Relaxed point defects in Zn2Ga2O5 (R3m)

Each is one defect in a periodic cell, named by the atoms that it adds and removes. Nearby atoms may have rearranged, and its site needn't be the most stable one. Unless it was free, the lattice is the bulk crystal's, which may come from another functional.

O in place of one Ga atom (Ga17O46Zn18, charge -5), loosely relaxed in r2SCAN:
81
Lattice="-9.529 0 0 -4.7645 8.2523 0 -1.5882 -0.9169 -11.2117" pbc="T T T"
Zn -7.959 -0.821 -11.156
Zn -11.123 4.615 -11.197
Zn -6.374 7.307 -11.195
Zn -9.605 1.875 -11.072
Zn -6.298 1.882 -11.118
Zn -4.794 4.632 -11.134
O -7.98 6.436 -11.003
O -4.712 0.817 -10.711
O -11.21 0.875 -10.624
O -9.508 3.747 -10.55
O -11.138 6.466 -10.558
O -7.942 1.007 -10.549
O -12.726 3.665 -10.53
O -6.409 3.743 -10.54
O -14.284 6.476 -10.501
O -6.09 1.81 -8.763
Ga -4.679 0.768 -8.673
O -9.763 1.812 -8.737
Ga -11.201 0.816 -8.566
O -11.106 4.609 -8.579
O -4.784 4.62 -8.557
Ga -7.923 1.111 -8.535
O -3.194 1.827 -8.538
Ga -12.713 3.678 -8.529
Ga -9.356 3.815 -8.523
Ga -6.52 3.82 -8.532
Ga -14.315 6.487 -8.493
Ga -11.07 6.468 -8.542
O -12.686 7.444 -8.543
O -7.938 5.132 -8.366
O -9.472 7.279 -8.321
O -6.389 7.303 -8.308
O -7.924 2.818 -7.915
O -12.702 3.685 -6.563
O -11.104 1.03 -6.458
O -4.794 1.003 -6.452
O -14.203 6.423 -6.484
O -11.178 6.403 -6.503
O -7.939 0.878 -6.378
O -9.625 3.798 -6.403
O -6.262 3.806 -6.37
Zn -7.947 4.772 -6.29
Zn -9.571 7.385 -6.064
Zn -6.284 7.405 -6.066
Zn -3.196 1.863 -5.852
Zn -9.479 1.953 -5.896
Zn -6.396 1.952 -5.902
Zn -11.191 4.622 -5.768
Zn -4.682 4.627 -5.778
Zn -12.673 7.348 -5.748
O -7.919 6.551 -5.552
O -9.507 1.911 -3.865
O -3.185 1.917 -3.899
O -4.662 4.606 -3.856
O -9.709 7.392 -3.878
O -6.148 7.44 -3.899
O -6.365 1.902 -3.841
O -11.188 4.611 -3.839
O -7.979 4.572 -3.815
O -12.669 7.334 -3.8
Ga -7.907 6.531 -3.562
Ga -1.539 0.949 -2.962
Ga -7.923 0.984 -2.859
Ga -4.78 0.953 -2.95
Ga -9.517 3.731 -2.902
Ga -6.379 3.716 -2.898
Ga -3.188 3.685 -2.908
Ga -11.122 6.436 -2.856
Ga -4.728 6.456 -2.874
O -3.191 0.02 -2.185
O -6.238 5.467 -2.06
O -9.439 0.079 -1.972
O -11.124 2.759 -2.001
O -6.359 0.077 -1.906
O -7.94 2.78 -1.888
O -4.742 2.765 -1.932
O -12.709 5.539 -1.882
O -9.702 5.451 -1.913
Zn -7.986 8.187 -0.199
Zn -11.133 2.774 -0.061
Zn -6.377 5.532 -0.104

O in place of one Ga atom (Ga17O46Zn18, charge -2, atomic moments summing to 0.9 μB), loosely relaxed in r2SCAN:
81
Lattice="-9.529 0 0 -4.7645 8.2523 0 -1.5882 -0.9169 -11.2117" pbc="T T T"
Zn -11.029 -0.865 -11.201
Zn -9.541 1.818 -11.151
Zn -6.344 1.83 -11.181
Zn -3.181 1.83 -11.195
Zn -4.769 4.582 -11.194
Zn -12.725 7.332 -11.151
O -7.963 6.385 -11.125
O -12.689 3.675 -10.552
O -11.134 0.908 -10.494
O -7.933 0.921 -10.503
O -4.757 0.861 -10.528
O -9.512 3.674 -10.541
O -6.386 3.688 -10.527
O -14.31 6.406 -10.495
O -11.1 6.43 -10.542
O -8.316 6.219 -9.743
O -3.172 1.833 -8.551
O -11.093 4.594 -8.571
O -4.757 4.581 -8.552
Ga -11.119 0.858 -8.478
Ga -7.934 0.916 -8.491
Ga -4.744 0.868 -8.493
O -9.533 1.85 -8.535
O -6.329 1.842 -8.541
Ga -12.684 3.675 -8.53
Ga -9.469 3.716 -8.521
Ga -6.379 3.702 -8.494
Ga -14.344 6.438 -8.478
Ga -11.046 6.439 -8.522
O -12.693 7.317 -8.537
O -6.36 7.327 -8.325
O -7.919 4.582 -8.244
O -9.527 7.35 -8.229
O -12.686 3.678 -6.557
O -7.941 0.915 -6.501
O -11.121 0.98 -6.475
O -4.756 0.997 -6.462
O -9.591 3.644 -6.483
O -6.284 3.64 -6.464
O -14.246 6.383 -6.474
O -11.179 6.376 -6.48
Zn -7.941 4.568 -6.01
Zn -9.559 7.35 -6.006
Zn -6.358 7.335 -6.038
Zn -9.524 1.842 -5.797
Zn -6.363 1.832 -5.797
Zn -3.17 1.877 -5.816
Zn -11.13 4.578 -5.798
Zn -4.724 4.568 -5.817
Zn -12.705 7.337 -5.793
O -7.952 6.421 -5.531
O -3.178 1.883 -3.877
O -7.963 4.419 -3.878
O -11.15 4.563 -3.85
O -4.718 4.552 -3.878
O -9.692 7.4 -3.878
O -6.208 7.414 -3.885
O -9.518 1.837 -3.838
O -6.37 1.824 -3.832
O -12.699 7.338 -3.835
Ga -7.946 6.421 -3.469
Ga -4.785 0.912 -2.937
Ga -1.57 0.914 -2.939
Ga -6.365 3.649 -2.939
Ga -9.528 3.664 -2.897
Ga -3.18 3.66 -2.917
Ga -11.12 6.416 -2.895
Ga -4.756 6.424 -2.936
Ga -7.943 0.913 -2.849
O -3.197 0.028 -2.109
O -6.321 5.451 -2.102
O -9.568 5.474 -2.006
O -9.486 0.019 -1.936
O -6.375 0.007 -1.897
O -11.12 2.728 -1.945
O -7.941 2.721 -1.899
O -4.759 2.742 -1.939
O -12.717 5.496 -1.944
Zn -3.334 0.062 -0.201
Zn -6.371 5.308 -0.198
Zn -9.506 5.515 -0.054

O in place of one Ga atom (Ga17O46Zn18, charge -4, atomic moments summing to 0.9 μB), loosely relaxed in r2SCAN:
81
Lattice="-9.529 0 0 -4.7645 8.2523 0 -1.5882 -0.9169 -11.2117" pbc="T T T"
Zn -7.944 -0.789 -11.15
Zn -14.296 4.654 -11.153
Zn -6.393 7.287 -11.186
Zn -9.6 1.855 -11.119
Zn -6.288 1.877 -11.135
O -7.98 6.387 -10.903
O -4.722 0.827 -10.656
O -11.188 0.865 -10.596
O -11.134 6.475 -10.565
O -7.936 1.048 -10.53
O -12.715 3.663 -10.548
O -9.537 3.727 -10.548
O -6.373 3.742 -10.536
O -14.271 6.494 -10.51
O -6.108 1.812 -8.661
Ga -11.211 0.785 -8.553
Ga -4.679 0.763 -8.608
O -9.76 1.803 -8.644
O -3.19 1.827 -8.555
Ga -9.489 3.779 -8.56
Ga -6.394 3.793 -8.553
O -11.14 4.65 -8.58
O -4.74 4.657 -8.565
Ga -11.087 6.511 -8.553
O -12.683 7.495 -8.556
Ga -7.933 1.17 -8.509
Ga -12.705 3.672 -8.536
Ga -14.292 6.527 -8.507
O -7.95 5.105 -8.363
O -9.455 7.254 -8.328
O -6.407 7.261 -8.322
O -7.935 3.006 -8.037
O -12.701 3.676 -6.566
O -11.139 0.977 -6.462
O -7.938 0.989 -6.463
O -4.762 0.966 -6.458
O -11.2 6.444 -6.512
O -14.186 6.465 -6.496
O -9.662 3.775 -6.445
O -6.233 3.79 -6.431
Zn -7.955 4.603 -6.066
Zn -9.542 7.34 -6.055
Zn -6.325 7.349 -6.055
Zn -9.551 1.929 -5.878
Zn -6.331 1.938 -5.881
Zn -3.191 1.867 -5.825
Zn -11.205 4.664 -5.784
Zn -4.671 4.667 -5.808
Zn -12.676 7.447 -5.771
O -7.93 6.461 -5.539
O -9.521 1.892 -3.874
O -6.353 1.892 -3.856
O -3.182 1.918 -3.884
O -7.971 4.494 -3.862
O -11.177 4.622 -3.851
O -4.677 4.616 -3.873
O -9.69 7.406 -3.883
O -6.179 7.432 -3.898
O -12.674 7.373 -3.824
Ga -7.921 6.487 -3.499
Ga -1.554 0.943 -2.957
Ga -4.774 0.948 -2.942
Ga -7.932 0.97 -2.866
Ga -9.524 3.712 -2.907
Ga -6.367 3.692 -2.909
Ga -3.182 3.7 -2.913
Ga -11.11 6.455 -2.876
Ga -4.745 6.461 -2.898
O -3.185 0.032 -2.15
O -6.293 5.467 -2.076
O -9.462 0.064 -1.965
O -11.117 2.773 -1.995
O -9.628 5.479 -1.963
O -6.358 0.077 -1.907
O -7.947 2.759 -1.902
O -4.745 2.784 -1.938
O -12.706 5.556 -1.911
Zn -7.949 8.191 -0.171
Zn -6.377 5.495 -0.108
Zn -1.599 2.752 -0.044
Zn -9.542 5.549 -0.016

Zn in place of one O atom (Ga18O44Zn19, charge +2), loosely relaxed in r2SCAN:
81
Lattice="-9.529 0 0 -4.7645 8.2523 0 -1.5882 -0.9169 -11.2117" pbc="T T T"
Zn -11.13 4.575 -11.21
Zn -11.021 -0.86 -11.004
Zn -7.949 4.528 -10.992
Zn -9.57 7.352 -10.987
O -7.939 0.913 -10.523
O -4.773 0.949 -10.517
O -11.112 0.971 -10.508
O -9.558 3.631 -10.511
O -6.328 3.64 -10.518
O -12.721 3.661 -10.537
O -14.246 6.395 -10.514
O -11.157 6.41 -10.515
O -7.943 4.707 -8.681
O -9.423 7.273 -8.675
O -6.453 7.279 -8.678
Ga -12.708 3.667 -8.555
Ga -11.123 0.916 -8.525
Ga -7.937 0.917 -8.532
Ga -4.757 0.911 -8.534
O -9.526 1.832 -8.49
O -6.349 1.835 -8.501
O -3.177 1.834 -8.504
Ga -9.532 3.674 -8.529
Ga -6.354 3.676 -8.536
O -11.12 4.582 -8.525
O -4.766 4.585 -8.505
Ga -14.299 6.414 -8.528
Ga -11.111 6.412 -8.529
O -12.705 7.334 -8.491
Ga -7.936 6.419 -8.031
O -4.763 0.872 -6.56
O -9.504 3.706 -6.558
O -6.398 3.699 -6.563
O -14.338 6.44 -6.551
O -11.075 6.43 -6.56
O -11.127 0.879 -6.547
O -7.938 0.923 -6.522
O -12.705 3.678 -6.532
O -7.945 6.419 -6.225
Zn -9.531 1.848 -5.9
Zn -6.345 1.845 -5.891
Zn -3.19 1.845 -5.893
Zn -11.124 4.589 -5.856
Zn -4.774 4.582 -5.894
Zn -12.7 7.335 -5.901
Zn -7.949 4.485 -5.731
Zn -9.624 7.387 -5.735
Zn -6.276 7.387 -5.731
O -9.529 1.842 -3.915
O -6.345 1.84 -3.911
O -3.191 1.83 -3.911
O -11.113 4.588 -3.89
O -4.779 4.575 -3.912
O -12.699 7.333 -3.916
O -7.937 4.569 -3.821
O -9.543 7.347 -3.825
O -6.342 7.34 -3.818
Ga -7.924 0.925 -2.962
Ga -1.59 1.011 -3.042
Ga -3.175 3.666 -2.956
Ga -8.017 6.377 -2.988
Ga -4.681 6.368 -3.045
Ga -4.786 0.935 -2.928
Ga -6.346 3.637 -2.928
Ga -9.54 3.662 -2.907
Ga -11.125 6.409 -2.91
O -9.521 -0.002 -1.967
O -6.37 0.011 -1.988
O -3.15 -0.007 -1.956
O -11.12 2.748 -1.998
O -7.935 2.722 -1.987
O -4.765 2.746 -1.99
O -12.705 5.494 -2.002
O -9.542 5.489 -1.964
O -6.337 5.521 -1.947
Zn -6.315 7.35 -1.067
Zn -6.352 0.014 -0.037
Zn -7.924 2.738 -0.036
Zn -4.775 2.741 -0.028
Zn -1.597 2.755 -0.029
Zn -3.18 5.492 -0.034

Zn in place of one O atom (Ga18O44Zn19, charge +4), loosely relaxed in r2SCAN:
81
Lattice="-9.529 0 0 -4.7645 8.2523 0 -1.5882 -0.9169 -11.2117" pbc="T T T"
Zn -10.72 -0.685 -11.136
Zn -5.138 -0.709 -11.128
Zn -7.95 4.163 -11.123
O -7.944 0.912 -10.547
O -11.145 0.993 -10.506
O -4.745 0.992 -10.524
O -9.608 3.638 -10.508
O -6.281 3.647 -10.525
O -12.719 3.661 -10.529
O -14.246 6.355 -10.507
O -11.18 6.363 -10.509
O -7.947 4.708 -8.727
O -9.424 7.269 -8.724
O -6.453 7.278 -8.698
Ga -11.128 0.901 -8.477
Ga -7.941 0.914 -8.518
Ga -4.752 0.901 -8.519
O -9.535 1.833 -8.522
O -6.348 1.835 -8.539
O -3.173 1.83 -8.496
Ga -12.709 3.666 -8.536
Ga -9.526 3.682 -8.49
Ga -6.361 3.685 -8.521
O -11.119 4.582 -8.503
O -4.767 4.586 -8.496
Ga -14.314 6.415 -8.482
Ga -11.102 6.412 -8.495
O -12.709 7.327 -8.519
Ga -7.939 6.418 -8.059
O -4.765 0.871 -6.558
O -6.399 3.699 -6.562
O -11.121 0.877 -6.508
O -7.94 0.924 -6.53
O -12.713 3.671 -6.506
O -9.501 3.697 -6.531
O -14.335 6.445 -6.513
O -11.08 6.439 -6.535
O -7.939 6.422 -6.241
Zn -9.523 1.844 -5.895
Zn -6.345 1.846 -5.933
Zn -3.195 1.838 -5.892
Zn -11.129 4.59 -5.858
Zn -4.781 4.582 -5.895
Zn -12.7 7.347 -5.897
Zn -7.944 4.503 -5.742
Zn -9.603 7.382 -5.744
Zn -6.289 7.377 -5.698
O -9.505 1.804 -3.888
O -6.351 1.838 -3.944
O -3.206 1.785 -3.879
O -11.108 4.592 -3.886
O -4.822 4.581 -3.882
O -12.721 7.374 -3.89
O -7.89 4.578 -3.806
O -9.506 7.384 -3.806
O -6.339 7.342 -3.749
Ga -1.583 1.048 -3.063
Ga -4.644 6.352 -3.066
Ga -7.883 0.949 -3.004
Ga -4.833 0.964 -2.98
Ga -6.345 3.585 -2.976
Ga -8.039 6.36 -3.003
Ga -9.539 3.666 -2.904
Ga -3.168 3.669 -2.948
Ga -11.121 6.407 -2.904
O -6.365 0.018 -1.991
O -11.117 2.747 -2.01
O -7.926 2.722 -1.986
O -4.772 2.74 -1.997
O -12.706 5.495 -2.012
O -9.535 5.492 -1.979
O -9.536 -0.012 -1.833
O -3.112 -0.035 -1.812
O -6.341 5.558 -1.815
Zn -6.309 7.35 -1.152
Zn -7.944 2.744 -0.016
Zn -4.775 2.745 -0.023
Zn -11.119 2.791 -0.048
Zn -12.674 5.48 -0.048
Zn -9.574 5.476 -0.015
Zn -11.126 8.25 -0.021

Zn in place of one O atom (Ga18O44Zn19, charge +3, atomic moments summing to 0.7 μB), loosely relaxed in r2SCAN:
81
Lattice="-9.529 0 0 -4.7645 8.2523 0 -1.5882 -0.9169 -11.2117" pbc="T T T"
Zn -10.834 -0.752 -11.097
Zn -4.999 -0.795 -11.083
Zn -7.954 4.307 -11.081
O -7.941 0.913 -10.533
O -11.128 0.992 -10.511
O -4.76 0.976 -10.524
O -9.596 3.627 -10.511
O -6.299 3.637 -10.524
O -12.722 3.659 -10.527
O -14.235 6.37 -10.516
O -11.18 6.38 -10.515
O -7.946 4.703 -8.717
O -9.427 7.272 -8.714
O -6.449 7.281 -8.703
Ga -11.126 0.913 -8.506
Ga -7.939 0.916 -8.521
Ga -4.754 0.909 -8.528
O -9.529 1.832 -8.507
O -6.349 1.835 -8.519
O -3.176 1.833 -8.5
Ga -12.71 3.667 -8.543
Ga -9.534 3.676 -8.51
Ga -6.355 3.68 -8.529
O -11.122 4.582 -8.51
O -4.767 4.586 -8.501
Ga -14.302 6.413 -8.511
Ga -11.11 6.41 -8.514
O -12.706 7.333 -8.505
Ga -7.937 6.419 -8.06
O -4.765 0.866 -6.561
O -6.404 3.7 -6.563
O -11.123 0.873 -6.532
O -7.939 0.925 -6.522
O -12.712 3.674 -6.516
O -9.497 3.704 -6.545
O -14.341 6.447 -6.537
O -11.073 6.439 -6.548
O -7.941 6.421 -6.248
Zn -9.529 1.846 -5.895
Zn -6.344 1.845 -5.907
Zn -3.191 1.838 -5.892
Zn -11.125 4.59 -5.862
Zn -4.78 4.585 -5.894
Zn -12.701 7.339 -5.898
Zn -7.946 4.499 -5.728
Zn -9.608 7.383 -5.731
Zn -6.284 7.381 -5.708
O -9.517 1.821 -3.899
O -6.349 1.838 -3.925
O -3.197 1.802 -3.893
O -11.11 4.591 -3.889
O -4.804 4.582 -3.895
O -12.713 7.355 -3.901
O -7.909 4.577 -3.807
O -6.338 7.342 -3.783
O -9.519 7.368 -3.81
Ga -7.908 0.935 -2.985
Ga -4.809 0.951 -2.958
Ga -1.585 1.014 -3.038
Ga -6.344 3.612 -2.956
Ga -3.172 3.668 -2.952
Ga -8.013 6.376 -2.981
Ga -4.675 6.369 -3.042
Ga -9.538 3.665 -2.906
Ga -11.122 6.41 -2.908
O -6.368 0.019 -1.991
O -11.119 2.746 -2.005
O -7.927 2.721 -1.987
O -4.771 2.742 -1.994
O -12.707 5.496 -2.008
O -9.537 5.492 -1.97
O -9.541 -0.013 -1.897
O -3.117 -0.03 -1.88
O -6.341 5.556 -1.878
Zn -6.31 7.35 -1.005
Zn -6.356 0.011 -0.036
Zn -7.931 2.738 -0.031
Zn -4.776 2.741 -0.028
Zn -11.124 2.779 -0.041
Zn -12.687 5.48 -0.043
Zn -9.566 5.479 -0.007

Zn in place of one Ga atom (Ga17O45Zn19, charge -1), relaxed in r2SCAN:
81
Lattice="-9.529 0 0 -4.7645 8.2523 0 -1.5882 -0.9169 -11.2117" pbc="T T T"
Zn -7.941 -0.916 -11.206
Zn -9.528 1.832 -11.207
Zn -6.353 7.335 -11.206
O -11.123 0.919 -10.514
O -7.936 0.919 -10.511
O -4.768 0.922 -10.512
O -12.714 3.662 -10.517
O -9.53 3.673 -10.527
O -6.351 3.663 -10.512
O -14.293 6.411 -10.514
O -11.111 6.413 -10.527
O -7.946 6.414 -10.521
Ga -11.115 0.917 -8.523
Ga -7.937 0.916 -8.515
Ga -4.763 0.917 -8.527
O -9.524 1.833 -8.532
O -6.352 1.832 -8.516
O -3.173 1.832 -8.519
Ga -12.703 3.667 -8.535
Ga -9.525 3.669 -8.535
Ga -6.35 3.666 -8.527
O -11.113 4.584 -8.532
O -7.937 4.585 -8.521
O -4.762 4.584 -8.519
Ga -14.29 6.417 -8.522
Ga -11.111 6.418 -8.535
Ga -7.939 6.417 -8.521
O -12.7 7.335 -8.532
O -9.524 7.335 -8.524
O -6.351 7.334 -8.526
O -11.115 0.925 -6.533
O -7.945 0.918 -6.519
O -4.767 0.924 -6.532
O -12.704 3.672 -6.543
O -9.533 3.668 -6.539
O -6.351 3.668 -6.532
O -14.289 6.423 -6.533
O -11.121 6.421 -6.54
O -7.942 6.422 -6.515
Zn -9.533 1.843 -5.82
Zn -6.355 1.839 -5.822
Zn -3.179 1.842 -5.839
Zn -11.12 4.589 -5.84
Zn -7.944 4.58 -5.82
Zn -4.763 4.587 -5.839
Zn -12.704 7.335 -5.821
Zn -9.538 7.344 -5.82
Zn -6.349 7.344 -5.819
O -9.528 1.83 -3.865
O -6.357 1.828 -3.866
O -3.18 1.854 -3.895
O -7.943 4.461 -3.884
O -11.141 4.57 -3.896
O -4.747 4.57 -3.895
O -12.707 7.334 -3.865
O -9.632 7.392 -3.886
O -6.248 7.395 -3.885
Ga -7.941 0.912 -2.901
Ga -4.761 0.905 -2.92
Ga -1.592 0.906 -2.917
Ga -9.526 3.667 -2.919
Ga -6.357 3.666 -2.921
Ga -3.178 3.663 -2.935
Ga -11.109 6.415 -2.919
Zn -7.936 6.411 -2.94
Ga -4.772 6.414 -2.922
O -3.174 0.11 -1.959
O -11.118 2.745 -1.97
O -4.761 2.745 -1.969
O -9.624 5.438 -1.962
O -6.249 5.436 -1.959
O -12.703 5.494 -1.971
O -9.506 0.005 -1.939
O -6.37 0.003 -1.938
O -7.939 2.722 -1.939
Zn -3.178 0.005 -0.025
Zn -1.596 2.748 -0.016
Zn -4.767 2.751 -0.015
Zn -9.538 5.496 -0.028
Zn -6.351 5.499 -0.027
Zn -3.183 5.497 -0.016

Ga in place of one O atom (Ga19O44Zn18, charge +1), loosely relaxed in r2SCAN:
81
Lattice="-9.529 0 0 -4.7645 8.2523 0 -1.5882 -0.9169 -11.2117" pbc="T T T"
Zn -9.506 1.701 -11.204
Zn -3.217 1.827 -11.188
O -9.538 3.669 -11.209
Zn -7.811 4.626 -11.202
Zn -11.128 4.616 -10.765
O -11.141 0.918 -10.537
O -7.904 0.886 -10.494
O -4.794 0.903 -10.517
O -6.302 3.638 -10.494
O -12.746 3.665 -10.504
O -14.312 6.435 -10.52
O -7.981 6.434 -10.532
O -11.153 6.481 -10.485
O -9.548 1.962 -8.65
O -8.053 4.523 -8.657
Ga -11.115 0.938 -8.552
Ga -4.783 0.911 -8.558
O -11.032 4.546 -8.626
Ga -7.972 6.388 -8.551
Ga -7.97 0.947 -8.546
O -6.368 1.832 -8.491
O -3.187 1.833 -8.532
Ga -12.726 3.665 -8.505
Ga -6.379 3.669 -8.546
O -4.778 4.6 -8.507
Ga -14.328 6.432 -8.538
Ga -11.146 6.443 -8.479
O -9.547 7.322 -8.494
O -6.395 7.344 -8.525
O -12.74 7.353 -8.468
Ga -9.525 3.668 -8.029
O -11.101 0.946 -6.565
O -4.777 0.916 -6.565
O -12.689 3.692 -6.57
O -6.398 3.691 -6.581
O -8.01 0.977 -6.55
O -14.346 6.431 -6.531
O -11.167 6.408 -6.521
O -7.975 6.369 -6.548
O -9.55 3.692 -6.209
Zn -6.366 1.85 -5.9
Zn -3.202 1.841 -5.896
Zn -4.796 4.59 -5.891
Zn -9.551 7.347 -5.9
Zn -6.404 7.349 -5.891
Zn -12.774 7.382 -5.904
Zn -9.565 1.768 -5.711
Zn -11.224 4.635 -5.745
Zn -7.862 4.623 -5.678
O -6.308 1.768 -3.963
O -3.198 1.851 -3.972
O -4.657 4.583 -3.955
O -9.627 7.337 -3.928
O -12.792 7.406 -3.929
O -6.403 7.407 -3.891
O -9.611 1.837 -3.785
O -7.595 4.557 -3.828
O -11.199 4.657 -3.825
Ga -11.296 6.535 -3.056
Ga -4.801 0.974 -2.997
Ga -6.21 3.604 -2.961
Ga -3.271 3.666 -2.953
Ga -7.971 6.749 -2.991
Ga -7.923 0.943 -2.875
Ga -1.657 0.919 -2.918
Ga -4.769 6.41 -2.889
Ga -9.929 3.487 -2.847
O -6.348 -0.065 -1.993
O -9.554 -0.005 -1.963
O -3.238 0.196 -1.987
O -4.728 2.722 -1.997
O -12.651 5.564 -1.973
O -7.587 2.541 -1.9
O -11.383 2.653 -1.928
O -5.98 5.347 -1.891
Ga -8.471 4.888 -1.82
Zn -6.387 0.001 -0.047
Zn -3.208 0.006 -0.038
Zn -4.773 2.747 -0.041
Zn -12.717 5.53 -0.03
Zn -4.791 8.247 -0.013

Ga in place of one O atom (Ga19O44Zn18, charge +3), loosely relaxed in r2SCAN:
81
Lattice="-9.529 0 0 -4.7645 8.2523 0 -1.5882 -0.9169 -11.2117" pbc="T T T"
Zn -10.874 -0.773 -11.026
Zn -4.954 -0.812 -11.006
Zn -7.951 4.353 -11.014
O -7.938 0.914 -10.531
O -11.122 1 -10.508
O -4.763 0.986 -10.52
O -9.595 3.623 -10.507
O -6.295 3.632 -10.523
O -12.717 3.662 -10.531
O -14.227 6.373 -10.516
O -11.18 6.385 -10.512
O -7.946 4.696 -8.706
O -9.435 7.276 -8.699
O -6.444 7.283 -8.692
Ga -11.125 0.92 -8.508
Ga -7.939 0.915 -8.524
Ga -4.755 0.915 -8.523
O -9.526 1.831 -8.5
O -6.351 1.834 -8.505
O -3.176 1.834 -8.501
Ga -12.709 3.667 -8.548
Ga -9.538 3.672 -8.506
Ga -6.351 3.676 -8.526
O -11.122 4.581 -8.506
O -4.766 4.584 -8.504
Ga -14.297 6.41 -8.511
Ga -11.115 6.407 -8.505
O -12.705 7.334 -8.5
Ga -7.939 6.418 -8.068
O -4.761 0.867 -6.557
O -6.401 3.702 -6.561
O -11.124 0.883 -6.537
O -7.941 0.921 -6.521
O -12.712 3.674 -6.518
O -9.499 3.702 -6.541
O -14.332 6.438 -6.543
O -11.077 6.435 -6.541
O -7.948 6.417 -6.257
Zn -9.528 1.844 -5.896
Zn -6.345 1.844 -5.919
Zn -3.192 1.841 -5.893
Zn -11.127 4.586 -5.86
Zn -4.778 4.581 -5.893
Zn -12.702 7.339 -5.897
Zn -6.285 7.38 -5.751
Zn -7.946 4.498 -5.734
Zn -9.609 7.382 -5.737
O -9.513 1.816 -3.897
O -6.348 1.838 -3.937
O -3.205 1.803 -3.893
O -11.111 4.59 -3.889
O -4.811 4.577 -3.893
O -12.715 7.36 -3.898
O -7.903 4.575 -3.809
O -6.342 7.34 -3.836
O -9.52 7.372 -3.812
Ga -1.59 1.005 -3.063
Ga -4.686 6.372 -3.063
Ga -7.9 0.939 -2.999
Ga -4.816 0.952 -2.971
Ga -6.347 3.602 -2.971
Ga -3.171 3.668 -2.952
Ga -8.008 6.381 -3.006
Ga -9.54 3.666 -2.906
Ga -11.123 6.407 -2.908
O -6.37 0.021 -1.996
O -11.119 2.74 -2.011
O -7.926 2.718 -1.994
O -4.777 2.74 -2.001
O -12.711 5.497 -2.014
O -9.533 5.494 -1.975
O -9.606 -0.052 -1.906
O -3.059 -0.059 -1.894
O -6.338 5.632 -1.885
Ga -6.319 7.354 -0.962
Zn -6.352 0.014 -0.04
Zn -7.924 2.738 -0.038
Zn -4.777 2.741 -0.036
Zn -11.122 2.778 -0.043
Zn -12.687 5.482 -0.046
Zn -9.558 5.484 -0.009

Ga in place of one O atom (Ga19O44Zn18, charge +5), loosely relaxed in r2SCAN:
81
Lattice="-9.529 0 0 -4.7645 8.2523 0 -1.5882 -0.9169 -11.2117" pbc="T T T"
Zn -4.861 -0.85 -11.201
Zn -6.401 1.814 -11.194
Zn -9.602 1.88 -11.199
Zn -3.254 1.895 -11.179
Zn -10.814 -0.601 -11.137
Zn -11.245 4.617 -11.131
Zn -8.051 4.268 -10.979
O -14.276 6.381 -10.688
O -8.027 0.933 -10.509
O -4.804 0.922 -10.55
O -12.836 3.711 -10.488
O -6.328 3.682 -10.518
O -11.151 6.477 -10.524
O -11.21 1.029 -10.426
O -9.713 3.659 -10.448
Ga -14.275 6.394 -8.827
O -9.345 7.266 -8.763
O -7.994 4.732 -8.748
O -6.363 1.827 -8.557
O -6.359 7.264 -8.574
Ga -7.993 0.949 -8.532
Ga -4.776 0.881 -8.535
O -3.218 1.835 -8.488
O -9.583 1.871 -8.478
Ga -12.746 3.669 -8.501
Ga -6.416 3.682 -8.545
O -11.187 4.628 -8.522
Ga -11.058 6.453 -8.549
Ga -11.153 0.918 -8.433
Ga -9.593 3.713 -8.435
O -4.815 4.646 -8.351
O -12.752 7.31 -8.404
Ga -7.909 6.414 -8.015
O -8.002 1.017 -6.556
O -6.542 3.679 -6.598
O -10.93 6.458 -6.583
O -11.14 0.874 -6.473
O -4.799 0.873 -6.527
O -12.662 3.614 -6.492
O -9.551 3.747 -6.49
O -7.882 6.432 -6.198
Zn -4.842 4.367 -6.09
Zn -12.512 7.451 -6.12
O -14.161 6.346 -6.015
Zn -6.385 1.85 -5.913
Zn -3.21 1.798 -5.821
Zn -9.578 1.894 -5.834
Zn -11.163 4.652 -5.823
Zn -7.996 4.527 -5.651
Zn -6.266 7.398 -5.707
Zn -9.519 7.398 -5.643
Ga -13.855 6.168 -4.172
O -4.792 4.344 -3.997
O -12.481 7.453 -4.03
O -6.435 1.902 -3.93
O -3.206 1.684 -3.784
O -9.599 1.862 -3.844
O -11.272 4.679 -3.813
O -7.991 4.629 -3.73
O -5.986 7.131 -3.723
O -9.418 7.427 -3.694
Ga -7.961 0.995 -2.969
Ga -4.944 1.033 -3.035
Ga -3.254 3.585 -2.966
Ga -6.419 3.639 -2.877
Ga -11.128 6.509 -2.905
Ga -1.577 1.036 -2.829
Ga -9.606 3.691 -2.846
Ga -8.071 6.332 -2.731
O -13.11 5.749 -2.067
O -6.382 0.073 -2.003
O -4.815 2.726 -1.963
O -11.202 2.825 -1.945
O -7.996 2.751 -1.941
O -9.679 5.519 -1.895
Ga -5.32 6.731 -1.948
O -9.475 0.234 -1.816
O -6.521 5.337 -1.717
O -7.326 7.889 -1.71
Zn -3.204 5.433 -0.161
Zn -6.308 0.082 -0.075
